Relaxed structures from a DFT study of the I2 stacking fault on (0001) in a random wurtzite Al0.917Sc0.083N alloy

They can include metastable forms and reference structures, such as a clean host or a free molecule. Learned potentials proposed many of the starting structures, and made any amorphous part.

The alloy (Al66N72Sc6), relaxed in r2SCAN:
144
Lattice="9.4365 -5.4482 0 0 10.8963 0 1.5727 -0.908 15.0823" pbc="T T T"
Sc 6.292 -1.81 0.188
Al 1.554 0.903 0.244
Al 6.317 3.605 0.239
Al 0.035 3.656 0.249
Al 4.708 6.36 0.235
Al 4.675 0.925 0.282
Al 7.908 0.927 0.279
Al 3.108 3.614 0.252
Al 9.438 3.624 0.271
Al 7.869 6.317 0.257
Al 1.583 6.365 0.253
Al 3.108 9.088 0.254
N 3.161 -1.797 2.148
N 9.417 -1.79 2.143
N 6.399 3.541 2.104
N 2.999 3.553 2.133
N 4.73 6.511 2.116
N 1.544 0.886 2.161
N 4.698 0.902 2.185
N 7.896 0.896 2.182
N 9.461 3.63 2.179
N 7.863 6.343 2.169
N 1.586 6.374 2.158
N 6.317 -1.789 2.261
Al 9.432 -3.596 2.722
Al 1.602 -0.919 2.741
Sc 4.71 4.536 2.709
Al 7.866 4.505 2.732
Al 6.315 -3.606 2.786
Al 4.725 -0.909 2.787
Al 7.883 -0.893 2.798
Al 3.102 1.78 2.773
Al 6.307 1.775 2.752
Al 9.449 1.822 2.776
Al 1.533 4.56 2.753
Al 3.148 7.306 2.757
N 9.443 -3.481 4.629
N 1.703 -0.97 4.648
N 7.711 4.45 4.625
N 4.76 -0.927 4.691
N 7.88 -0.879 4.709
N 3.129 1.804 4.7
N 6.262 1.784 4.681
N 9.435 1.835 4.691
N 1.573 4.608 4.66
N 6.313 7.246 4.7
N 3.17 7.26 4.676
N 4.679 4.53 4.789
Sc 9.401 5.436 5.226
Al 4.742 -2.738 5.291
Al 7.865 -2.687 5.299
Al 3.211 -0.029 5.291
Al 6.308 -0.01 5.304
Al 9.439 0.028 5.309
Al 4.704 2.71 5.311
Al 7.822 2.685 5.292
Al 1.58 2.811 5.254
Al 6.25 5.432 5.32
Al 3.135 5.47 5.315
Al 1.6 8.152 5.286
N 7.873 -2.729 7.22
N 3.281 -0.079 7.214
N 6.335 -0.015 7.221
N 9.429 0.036 7.228
N 4.713 2.725 7.216
N 7.839 2.699 7.22
N 1.571 2.902 7.151
N 6.27 5.444 7.229
N 3.145 5.486 7.225
N 4.751 8.141 7.199
N 1.565 8.172 7.198
N 9.296 5.377 7.277
Al 6.298 -1.829 7.82
Al 9.423 -1.772 7.818
Sc 1.563 0.943 7.778
Al 4.788 0.915 7.8
Al 6.284 3.634 7.823
Al 9.411 3.59 7.834
Al 3.157 3.68 7.816
Al 4.719 6.35 7.828
Al 1.575 6.365 7.823
Al 3.177 9.012 7.796
Al 7.869 0.91 7.85
Al 7.807 6.358 7.86
N 6.285 -1.832 9.726
N 9.419 -1.811 9.725
N 4.847 0.993 9.669
N 3.15 3.63 9.729
N 9.449 3.624 9.734
N 6.303 3.658 9.721
N 1.582 6.334 9.714
N 4.725 6.323 9.726
N 3.148 8.916 9.676
N 7.892 0.917 9.788
N 1.464 0.98 9.802
N 7.826 6.37 9.767
Sc 3.173 -0.022 10.314
Al 6.298 -0.009 10.292
Al 9.477 -0.013 10.304
Al 1.559 2.764 10.349
Al 4.749 2.753 10.322
Al 7.863 2.766 10.323
Al 3.151 5.443 10.324
Al 6.278 5.446 10.34
Al 9.395 5.449 10.334
Al 1.566 8.127 10.324
Al 4.721 8.117 10.318
Al 7.859 -2.717 10.351
N 9.443 -5.435 12.232
N 6.14 -0.067 12.163
N 9.582 -0.064 12.174
N 1.605 2.713 12.241
N 4.728 2.721 12.239
N 7.856 2.882 12.21
N 3.17 5.441 12.228
N 6.267 5.461 12.239
N 4.679 8.144 12.218
N 1.566 8.162 12.231
N 7.861 -2.71 12.288
N 3.115 -0.016 12.372
Al 6.216 -1.825 12.806
Al 9.499 -1.818 12.817
Sc 7.862 0.894 12.754
Al 3.158 3.637 12.829
Al 9.454 3.665 12.83
Al 1.617 6.347 12.833
Al 7.861 6.324 12.807
Al 4.71 6.355 12.83
Al 1.554 0.916 12.855
Al 4.684 0.904 12.861
Al 6.274 3.666 12.859
Al 3.129 9.056 12.867
N 6.147 -1.739 14.687
N 9.571 -1.733 14.69
N 9.456 3.607 14.733
N 3.167 3.65 14.727
N 7.872 6.205 14.68
N 1.595 6.374 14.741
N 4.716 6.366 14.729
N 1.552 0.923 14.765
N 4.699 0.919 14.751
N 7.862 0.872 14.82
N 6.277 3.609 14.794
N 3.115 9.07 14.76

The alloy (Al66N72Sc6), relaxed in r2SCAN:
144
Lattice="9.4365 -5.4482 0 0 10.8963 0 -1.5727 -0.908 15.0762" pbc="T T T"
Sc 6.287 -1.799 0.169
Al 1.551 0.901 0.248
Al 3.093 3.605 0.244
Al 4.708 6.368 0.241
Al 3.103 -1.802 0.267
Al 4.676 0.933 0.288
Al 7.913 0.931 0.279
Al 0.03 3.643 0.266
Al 6.335 3.614 0.264
Al 7.869 6.318 0.263
Al 1.584 6.356 0.26
Al 0.012 9.068 0.262
N 2.968 3.533 2.114
N 6.436 3.571 2.144
N 4.73 6.519 2.122
N 7.852 -4.548 2.174
N 3.151 -1.789 2.169
N 6.3 -1.751 2.233
N 1.537 0.878 2.161
N 4.702 0.925 2.19
N 7.904 0.908 2.176
N -0.038 3.627 2.171
N 1.594 6.348 2.167
N 0.051 9.059 2.154
Sc 4.677 4.52 2.647
Al 7.942 4.517 2.75
Al 6.307 -3.561 2.757
Al 1.586 -0.914 2.763
Al 4.713 -0.885 2.792
Al 7.872 -0.878 2.783
Al -0.013 1.811 2.762
Al 3.091 1.776 2.773
Al 6.321 1.794 2.757
Al 1.518 4.529 2.769
Al 0.028 7.262 2.77
Al 3.146 7.304 2.763
N 6.302 -3.494 4.66
N 1.623 -0.927 4.675
N 4.719 -0.884 4.704
N 7.874 -0.845 4.683
N -0.011 1.811 4.692
N 3.109 1.783 4.692
N 6.288 1.824 4.684
N 4.562 4.444 4.708
N 1.531 4.537 4.682
N 8.005 4.474 4.652
N 0.031 7.257 4.683
N 3.162 7.258 4.682
Al 4.716 -2.691 5.299
Al 7.877 -2.641 5.268
Al 0.075 -0.025 5.283
Al 3.158 -0.011 5.308
Al 6.291 0.018 5.305
Al 1.559 2.727 5.289
Al 4.677 2.67 5.309
Al 7.892 2.696 5.281
Al 3.087 5.44 5.304
Sc 6.265 5.424 5.254
Al 0.001 5.467 5.302
Al 1.596 8.164 5.289
N 4.724 -2.731 7.221
N 7.866 -2.55 7.162
N 0.14 -0.075 7.207
N 3.19 -0.015 7.223
N 6.283 0.029 7.226
N 1.569 2.741 7.197
N 4.695 2.688 7.235
N 7.856 2.72 7.195
N 3.111 5.448 7.218
N 0.009 5.482 7.213
N 1.606 8.145 7.197
N 6.153 5.374 7.302
Sc 7.858 -4.508 7.784
Al 3.151 -1.828 7.821
Al 6.276 -1.777 7.819
Al 1.645 0.925 7.791
Al 7.869 0.911 7.814
Al 3.141 3.638 7.817
Al 6.266 3.583 7.842
Al 0.015 3.681 7.816
Al 1.571 6.354 7.828
Al 0.03 9.015 7.79
Al 4.725 0.904 7.856
Al 4.654 6.355 7.859
N 3.138 -1.831 9.727
N 6.271 -1.813 9.727
N 7.874 0.883 9.708
N 1.703 1 9.662
N 0.006 3.63 9.728
N 6.304 3.62 9.74
N 3.158 3.661 9.718
N 1.578 6.325 9.726
N 0.001 8.917 9.671
N 7.757 -4.47 9.804
N 4.747 0.915 9.791
N 4.676 6.37 9.768
Al 7.851 -2.685 10.346
Sc 0.031 -0.021 10.309
Al 3.152 -0.006 10.29
Al 6.332 -0.015 10.303
Al 7.858 2.676 10.321
Al 1.606 2.757 10.324
Al 4.716 2.765 10.323
Al 0.006 5.443 10.323
Al 3.13 5.445 10.343
Al 6.248 5.448 10.331
Al 1.574 8.118 10.315
Al 4.711 -2.717 10.353
N 7.895 -2.736 12.236
N 2.995 -0.065 12.16
N 6.436 -0.063 12.174
N 1.584 2.723 12.243
N 7.858 2.712 12.227
N 4.709 2.882 12.212
N 0.026 5.44 12.225
N 3.12 5.458 12.245
N 6.296 5.461 12.229
N 1.534 8.143 12.213
N 4.715 -2.709 12.293
N -0.031 -0.015 12.364
Al 3.066 -1.822 12.804
Al 6.358 -1.817 12.816
Sc 4.717 0.896 12.757
Al 7.911 0.897 12.829
Al 0.008 3.636 12.827
Al 6.309 3.665 12.827
Al 4.715 6.322 12.807
Al 1.563 6.356 12.832
Al 7.844 -4.533 12.85
Al 1.537 0.902 12.856
Al 3.13 3.665 12.868
Al -0.016 9.057 12.86
N 2.993 -1.731 14.685
N 6.432 -1.731 14.69
N 1.551 0.914 14.743
N 7.892 0.921 14.733
N 0.011 3.645 14.723
N 6.317 3.608 14.73
N 4.726 6.205 14.679
N 1.568 6.37 14.732
N -0.027 9.072 14.749
N 7.841 -4.528 14.759
N 4.72 0.883 14.828
N 3.133 3.606 14.815

The alloy (Al66N72Sc6), relaxed in r2SCAN:
144
Lattice="9.4365 -5.4482 0 0 10.8963 0 0 1.8161 15.0809" pbc="T T T"
Sc 6.289 -1.809 0.192
Al 1.564 0.9 0.231
Al 4.693 6.355 0.219
Al 4.684 0.928 0.279
Al 7.909 0.936 0.265
Al 0.035 3.646 0.265
Al 3.11 3.615 0.254
Al 6.326 3.618 0.258
Al 7.869 6.319 0.259
Al 1.577 6.358 0.257
Al 0.002 9.08 0.267
Al 3.101 9.091 0.265
N 1.574 0.879 2.134
N 3.004 3.551 2.135
N 6.423 3.574 2.137
N 4.688 6.501 2.086
N 9.412 -1.819 2.173
N 4.723 0.904 2.18
N 7.9 0.914 2.157
N 1.57 6.352 2.165
N 7.857 6.357 2.172
N 0.026 9.09 2.167
N 3.144 9.104 2.169
N 6.312 -1.794 2.273
Al 0.028 1.8 2.726
Sc 4.707 4.541 2.722
Al 6.263 7.268 2.746
Al 4.718 -0.905 2.796
Al 7.881 -0.866 2.77
Al 3.126 1.775 2.758
Al 6.325 1.794 2.753
Al 1.53 4.533 2.774
Al 7.904 4.54 2.776
Al 0.011 7.286 2.758
Al 3.121 7.3 2.756
Al 1.581 9.993 2.763
N 0.131 1.754 4.636
N 6.134 7.153 4.635
N 4.73 -0.92 4.704
N 7.882 -0.755 4.667
N 3.191 1.79 4.671
N 6.298 1.833 4.68
N 1.559 4.539 4.7
N 7.862 4.556 4.694
N 0.007 7.327 4.662
N 3.107 7.258 4.674
N 1.598 9.984 4.68
N 4.684 4.506 4.806
Sc 7.826 -2.745 5.224
Al 3.165 -0.014 5.295
Al 6.289 0.032 5.302
Al 1.643 2.697 5.276
Al 4.734 2.697 5.321
Al 7.863 2.742 5.294
Al 6.258 5.404 5.332
Al 0.013 5.539 5.272
Al 3.124 5.455 5.317
Al 1.572 8.19 5.291
Al 4.669 8.15 5.291
Al 0.029 10.876 5.284
N 3.178 -0.031 7.202
N 6.296 -0.007 7.223
N 1.712 2.648 7.201
N 4.765 2.695 7.236
N 7.854 2.754 7.218
N 6.276 5.422 7.25
N 9.432 5.448 7.196
N 3.131 5.469 7.22
N 0 5.627 7.164
N 1.58 8.205 7.205
N 4.69 8.162 7.207
N 7.724 -2.799 7.276
Sc 9.427 -1.783 7.775
Al 1.605 0.844 7.793
Al 4.724 0.889 7.829
Al 7.847 0.949 7.82
Al 3.217 3.646 7.792
Al 7.845 6.315 7.843
Al 1.581 6.409 7.825
Al 4.712 6.36 7.825
Al 0.005 9.085 7.81
Al 3.146 9.072 7.821
Al 6.23 -1.82 7.851
Al 6.299 3.628 7.857
N 1.575 0.748 9.673
N 4.711 0.889 9.732
N 7.844 0.913 9.727
N 3.275 3.721 9.664
N 1.575 6.358 9.733
N 4.73 6.386 9.722
N 7.881 6.351 9.739
N 3.151 9.047 9.721
N 0.01 9.057 9.706
N 6.251 -1.803 9.762
N 9.329 -1.744 9.799
N 6.321 3.639 9.793
Al 7.822 -2.721 10.334
Al 3.147 -0.056 10.315
Al 9.422 0.04 10.349
Sc 1.602 2.705 10.314
Al 4.724 2.715 10.291
Al 7.906 2.71 10.306
Al 9.432 5.402 10.321
Al 3.176 5.48 10.322
Al 6.291 5.492 10.319
Al 1.578 8.168 10.324
Al 4.703 8.171 10.342
Al 6.286 0.006 10.353
N 7.869 -2.707 12.232
N 3.107 -0.029 12.214
N 4.568 2.657 12.163
N 8.01 2.66 12.178
N 0.031 5.437 12.241
N 3.155 5.447 12.238
N 9.43 5.437 12.226
N 6.284 5.608 12.204
N 1.596 8.164 12.226
N 4.692 8.186 12.243
N 6.289 0.014 12.292
N 1.543 2.71 12.371
Al 6.287 -1.848 12.81
Al 4.642 0.898 12.807
Al 7.928 0.905 12.822
Sc 6.289 3.624 12.752
Al 1.584 6.359 12.83
Al 7.881 6.39 12.826
Al 0.047 9.073 12.832
Al 3.133 9.081 12.83
Al 9.418 -1.807 12.855
Al 1.556 0.883 12.861
Al 3.113 3.63 12.858
Al 4.703 6.388 12.857
N 1.544 0.897 14.75
N 4.572 0.984 14.691
N 8 0.989 14.699
N 3.134 3.645 14.746
N 7.884 6.337 14.728
N 1.59 6.368 14.731
N 6.294 8.93 14.684
N 0.025 9.102 14.737
N 3.131 9.094 14.727
N 9.417 -1.803 14.765
N 6.292 3.611 14.821
N 4.707 6.328 14.79

The alloy (Al66N72Sc6), relaxed in r2SCAN:
144
Lattice="9.4365 -5.4482 0 0 10.8963 0 -1.5727 0.908 15.0787" pbc="T T T"
Sc 6.285 -1.798 0.191
Al 1.561 0.9 0.244
Al 4.698 6.361 0.237
Al 4.677 0.933 0.283
Al 7.909 0.926 0.283
Al 3.113 3.617 0.254
Al 6.32 3.607 0.251
Al 0.036 3.654 0.266
Al 7.866 6.317 0.301
Al 1.583 6.359 0.257
Al 0.008 9.065 0.269
Al 3.097 9.091 0.269
N 6.412 3.542 2.12
N 3.015 3.557 2.13
N 4.703 6.518 2.109
N 3.129 -1.786 2.17
N 1.562 0.885 2.15
N 4.703 0.921 2.179
N 7.897 0.887 2.185
N -0.017 3.649 2.164
N 1.588 6.357 2.159
N 0.039 9.052 2.164
N 6.289 -1.758 2.263
N 7.852 6.344 2.25
Al 0.036 1.84 2.739
Sc 4.724 4.547 2.708
Al 7.906 4.462 2.748
Al 6.256 -3.569 2.773
Al 1.565 -0.903 2.769
Al 4.686 -0.878 2.785
Al 7.877 -0.9 2.8
Al 3.113 1.794 2.772
Al 6.316 1.774 2.763
Al 1.552 4.546 2.759
Al 0.019 7.246 2.774
Al 3.129 7.313 2.768
N 0.14 1.903 4.623
N 7.871 4.337 4.62
N 6.155 -3.546 4.652
N 4.655 -0.86 4.671
N 7.873 -0.92 4.701
N 3.163 1.836 4.678
N 6.286 1.772 4.68
N 1.624 4.573 4.653
N 0.018 7.214 4.674
N 3.125 7.287 4.678
N 1.553 9.998 4.676
N 4.749 4.556 4.778
Sc 7.868 6.316 5.15
Al 6.22 -1.755 5.233
Al 0.067 3.679 5.245
Al 3.123 -1.799 5.281
Al 1.607 0.922 5.274
Al 4.703 0.924 5.288
Al 7.871 0.892 5.283
Al 3.166 3.644 5.288
Al 6.293 3.57 5.302
Al 1.59 6.356 5.277
Al 4.683 6.386 5.31
Al 0.02 9.013 5.262
N 6.134 -1.722 7.132
N 0.135 3.707 7.141
N 1.571 0.911 7.196
N 4.69 0.943 7.213
N 7.865 0.891 7.202
N 6.299 3.596 7.22
N 3.192 3.651 7.195
N 7.874 6.212 7.224
N 1.6 6.364 7.193
N 4.726 6.379 7.224
N 0.016 9.022 7.166
N 3.11 9.092 7.196
Sc 7.837 -2.695 7.746
Al 4.67 -2.697 7.814
Al 3.137 0.001 7.807
Al 6.252 0.034 7.801
Al 4.725 2.735 7.834
Al 7.88 2.704 7.799
Al 1.633 2.751 7.769
Al 6.282 5.411 7.818
Al 0.034 5.471 7.801
Al 3.159 5.458 7.809
Al 1.577 8.156 7.803
Al 0.022 10.816 7.783
N 3.141 -0.015 9.725
N 6.272 0.006 9.721
N 7.879 2.699 9.705
N 1.684 2.801 9.657
N 0.005 5.442 9.725
N 3.158 5.472 9.718
N 6.298 5.452 9.731
N 1.582 8.136 9.715
N 4.691 8.185 9.743
N 0.008 10.737 9.678
N 7.749 -2.655 9.792
N 4.743 2.737 9.787
Sc 0.013 1.795 10.34
Al 3.145 1.809 10.298
Al 6.332 1.803 10.308
Al 7.857 4.496 10.323
Al 1.604 4.564 10.326
Al 4.72 4.587 10.334
Al 0.01 7.254 10.329
Al 3.139 7.263 10.339
Al 1.577 9.931 10.322
Al 4.714 -0.902 10.355
Al 7.848 -0.874 10.351
Al 6.249 7.27 10.353
N 6.295 -3.616 12.247
N 7.895 -0.923 12.246
N 2.991 1.75 12.167
N 6.437 1.75 12.177
N 1.584 4.537 12.242
N 7.854 4.53 12.233
N 4.714 4.7 12.219
N 0.026 7.255 12.23
N 3.126 7.28 12.243
N 1.533 9.959 12.22
N 4.714 -0.896 12.297
N -0.035 1.803 12.392
Al 3.066 -0.009 12.81
Al 6.355 -0.003 12.822
Sc 4.717 2.71 12.753
Al 7.909 2.713 12.833
Al 0.012 5.45 12.831
Al 6.309 5.484 12.843
Al 4.716 8.141 12.826
Al 1.564 8.172 12.832
Al 7.839 -2.715 12.875
Al 1.538 2.723 12.865
Al 3.131 5.483 12.86
Al -0.018 10.869 12.868
N 2.992 0.08 14.693
N 6.428 0.08 14.696
N 1.556 2.739 14.749
N 7.887 2.736 14.737
N 0.02 5.461 14.729
N 4.729 8.023 14.704
N 1.565 8.187 14.729
N 7.836 -2.713 14.788
N 4.721 2.691 14.819
N 3.136 5.427 14.794
N 6.313 5.43 14.751
N -0.032 10.885 14.756

The alloy (Al66N72Sc6), relaxed in r2SCAN:
144
Lattice="9.4365 -5.4482 0 0 10.8963 0 0 -1.8161 15.0809" pbc="T T T"
Sc 6.285 -1.796 0.181
Al 1.561 0.9 0.244
Al 4.695 6.36 0.232
Al 3.099 -1.804 0.272
Al 4.681 0.93 0.283
Al 7.909 0.925 0.278
Al 3.112 3.62 0.253
Al 6.322 3.61 0.255
Al 0.035 3.653 0.264
Al 7.864 6.319 0.302
Al 1.582 6.356 0.256
Al 0.006 9.066 0.273
N 3.012 3.561 2.127
N 6.417 3.55 2.125
N 4.696 6.514 2.102
N 3.136 -1.786 2.175
N 6.291 -1.757 2.249
N 9.416 -1.804 2.161
N 1.566 0.884 2.152
N 4.713 0.915 2.179
N 7.897 0.883 2.177
N 1.587 6.348 2.16
N 0.038 9.054 2.17
N 7.847 -4.546 2.252
Al 0.036 1.838 2.739
Sc 4.721 4.547 2.713
Al 6.242 -3.562 2.761
Al 1.57 -0.905 2.77
Al 4.699 -0.884 2.796
Al 7.875 -0.904 2.8
Al 3.125 1.796 2.756
Al 6.326 1.778 2.756
Al 1.542 4.534 2.769
Al 7.908 4.475 2.76
Al 0.017 7.24 2.763
Al 3.124 7.309 2.766
N 6.114 -3.532 4.633
N 0.142 1.891 4.624
N 7.88 4.373 4.641
N 1.563 -0.9 4.679
N 4.681 -0.87 4.694
N 7.871 -0.924 4.703
N 3.196 1.838 4.651
N 6.307 1.789 4.669
N 1.597 4.543 4.671
N 0.015 7.203 4.654
N 3.107 7.28 4.673
N 4.737 4.553 4.784
Sc 7.828 -4.523 5.145
Al 1.643 0.936 5.238
Al 0.023 8.997 5.243
Al 3.132 -1.806 5.28
Al 6.247 -1.768 5.28
Al 4.737 0.927 5.269
Al 7.874 0.891 5.281
Al 0.033 3.65 5.282
Al 3.155 3.631 5.294
Al 6.301 3.587 5.301
Al 1.577 6.334 5.263
Al 4.661 6.384 5.308
N 1.704 0.978 7.136
N 0.015 8.922 7.141
N 7.714 -4.461 7.212
N 3.139 -1.811 7.2
N 6.261 -1.779 7.21
N 4.773 0.936 7.18
N 7.869 0.881 7.202
N 0 3.614 7.201
N 3.161 3.635 7.205
N 6.312 3.634 7.219
N 1.584 6.3 7.167
N 4.677 6.373 7.218
Sc 9.424 -5.446 7.752
Al 4.708 -2.717 7.813
Al 7.824 -2.688 7.814
Al 3.212 0.032 7.762
Al 6.301 0.017 7.824
Al 1.6 2.741 7.806
Al 4.732 2.736 7.806
Al 7.87 2.686 7.804
Al 0.011 5.431 7.794
Al 3.141 5.431 7.81
Al 6.234 5.459 7.828
Al 1.59 8.095 7.772
N 3.264 0.083 9.65
N 4.712 -2.734 9.729
N 7.844 -2.713 9.733
N 1.574 2.716 9.729
N 7.881 2.733 9.719
N 4.731 2.752 9.716
N 0.012 5.426 9.701
N 3.148 5.414 9.72
N 1.575 8.023 9.668
N 9.333 -5.39 9.799
N 6.32 0.019 9.78
N 6.257 5.455 9.756
Al 4.722 -0.908 10.296
Al 7.904 -0.917 10.312
Al 3.178 1.843 10.325
Al 9.431 1.775 10.322
Al 6.298 1.869 10.326
Al 1.577 4.53 10.33
Al 4.705 4.539 10.346
Al 3.145 7.211 10.318
Al 6.284 -3.627 10.357
Al 9.419 -3.603 10.352
Sc 1.6 -0.927 10.35
Al 7.824 4.546 10.356
N 4.564 -0.97 12.166
N 8.008 -0.97 12.18
N 0.03 1.799 12.247
N 3.157 1.813 12.242
N 9.427 1.807 12.233
N 6.29 1.98 12.213
N 1.596 4.531 12.231
N 4.694 4.556 12.249
N 7.868 4.556 12.249
N 3.102 7.237 12.217
N 6.285 -3.62 12.3
N 1.54 -0.921 12.401
Al 4.637 -2.731 12.807
Al 7.928 -2.726 12.819
Sc 6.289 -0.008 12.755
Al 1.583 2.725 12.83
Al 7.883 2.761 12.846
Al 0.045 5.439 12.836
Al 6.287 5.416 12.826
Al 3.133 5.45 12.833
Al 9.412 -5.439 12.878
Al 3.113 0.001 12.871
Al 4.704 2.759 12.86
Al 1.554 8.145 12.874
N 4.562 -2.643 14.689
N 8.002 -2.643 14.692
N 1.592 2.736 14.727
N 6.3 5.298 14.705
N 0.023 5.462 14.741
N 3.135 5.464 14.73
N 9.408 -5.438 14.791
N 3.131 0.015 14.756
N 6.294 -0.029 14.822
N 4.71 2.701 14.793
N 7.887 2.707 14.753
N 1.54 8.16 14.762

The alloy (Al66N72Sc6), relaxed in r2SCAN:
144
Lattice="9.4365 -5.4482 0 0 10.8963 0 1.5727 0.908 15.0822" pbc="T T T"
Sc 6.284 -1.799 0.18
Al 1.56 0.9 0.246
Al 4.699 6.364 0.231
Al 4.678 0.931 0.285
Al 7.91 0.929 0.279
Al 3.108 3.617 0.257
Al 6.326 3.609 0.251
Al 9.442 3.616 0.267
Al 0.034 3.653 0.267
Al 7.866 6.318 0.294
Al 1.58 6.358 0.259
Al 3.1 9.091 0.269
N 6.425 3.55 2.121
N 3.005 3.556 2.136
N 4.707 6.521 2.101
N 6.289 -1.763 2.246
N 9.411 -1.801 2.166
N 1.56 0.88 2.154
N 4.706 0.917 2.183
N 7.897 0.895 2.178
N 9.472 3.603 2.16
N 7.854 6.35 2.235
N 1.582 6.351 2.164
N 3.138 9.105 2.17
Al 9.467 -3.611 2.741
Sc 4.726 4.548 2.684
Al 4.697 -0.887 2.792
Al 7.864 -0.892 2.784
Al 3.112 1.79 2.768
Al 6.319 1.781 2.757
Al 9.452 1.803 2.779
Al 1.538 4.539 2.772
Al 7.914 4.483 2.756
Al 3.129 7.303 2.762
Al 6.262 7.326 2.77
Al 1.568 9.979 2.756
N 9.578 -3.548 4.629
N 7.891 4.382 4.634
N 6.159 7.349 4.649
N 4.679 -0.879 4.688
N 7.844 -0.89 4.675
N 3.163 1.825 4.676
N 6.284 1.793 4.672
N 9.449 1.777 4.685
N 1.59 4.553 4.679
N 4.756 4.555 4.744
N 3.121 7.258 4.668
N 1.567 9.963 4.653
Al 9.426 -1.764 5.243
Al 1.612 0.877 5.238
Sc 7.871 6.358 5.215
Al 6.251 -1.771 5.269
Al 4.714 0.917 5.278
Al 7.858 0.913 5.285
Al 3.174 3.647 5.259
Al 6.311 3.595 5.281
Al 9.461 3.578 5.279
Al 1.577 6.345 5.284
Al 4.686 6.375 5.296
Al 3.137 9.066 5.261
N 9.287 -1.731 7.137
N 1.583 0.752 7.137
N 6.257 -1.799 7.194
N 4.713 0.918 7.2
N 7.84 0.94 7.209
N 6.349 3.649 7.191
N 9.446 3.599 7.203
N 3.263 3.697 7.156
N 1.574 6.335 7.203
N 4.736 6.37 7.207
N 3.156 9.027 7.163
N 7.881 6.369 7.307
Sc 1.542 2.728 7.74
Al 7.813 -2.694 7.831
Al 3.161 -0.074 7.767
Al 6.281 0.006 7.807
Al 9.4 0.028 7.802
Al 7.879 2.734 7.829
Al 4.779 2.756 7.771
Al 9.446 5.405 7.82
Al 3.173 5.465 7.811
Al 6.298 5.455 7.825
Al 1.589 8.151 7.796
Al 4.719 8.165 7.803
N 3.147 -0.15 9.665
N 6.285 -0.009 9.725
N 9.417 0.005 9.722
N 4.833 2.807 9.658
N 3.148 5.44 9.732
N 6.297 5.471 9.733
N 9.459 5.45 9.733
N 1.589 8.147 9.702
N 4.725 8.142 9.716
N 7.834 -2.703 9.758
N 7.894 2.74 9.783
N 1.459 2.785 9.787
Al 4.718 -0.958 10.317
Sc 3.164 1.799 10.344
Al 6.293 1.816 10.297
Al 9.48 1.803 10.308
Al 1.555 4.569 10.35
Al 4.748 4.565 10.337
Al 7.87 4.59 10.331
Al 3.155 7.254 10.329
Al 6.281 7.266 10.344
Al 1.571 9.943 10.326
Al 9.395 -3.627 10.354
Al 7.857 -0.896 10.361
N 9.442 -3.615 12.247
N 4.677 -0.934 12.217
N 6.137 1.754 12.168
N 9.583 1.751 12.177
N 1.603 4.523 12.246
N 7.862 4.702 12.218
N 3.172 7.254 12.231
N 6.269 7.281 12.248
N 1.567 9.978 12.235
N 7.859 -0.892 12.302
N 4.729 4.537 12.251
N 3.112 1.803 12.396
Al 7.861 -2.755 12.822
Al 6.21 -0.005 12.81
Al 9.502 -0.001 12.823
Sc 7.864 2.713 12.756
Al 3.156 5.45 12.834
Al 9.457 5.484 12.842
Al 1.62 8.161 12.834
Al 4.708 8.174 12.833
Al 3.129 -0.026 12.874
Al 1.549 2.734 12.878
Al 4.685 2.723 12.873
Al 6.277 5.483 12.864
N 6.135 0.082 14.691
N 9.575 0.082 14.697
N 9.461 5.431 14.747
N 3.163 5.461 14.733
N 7.874 8.022 14.699
N 1.597 8.185 14.738
N 4.708 8.187 14.731
N 3.114 -0.012 14.762
N 1.547 2.736 14.789
N 4.701 2.738 14.758
N 7.865 2.693 14.823
N 6.281 5.425 14.802
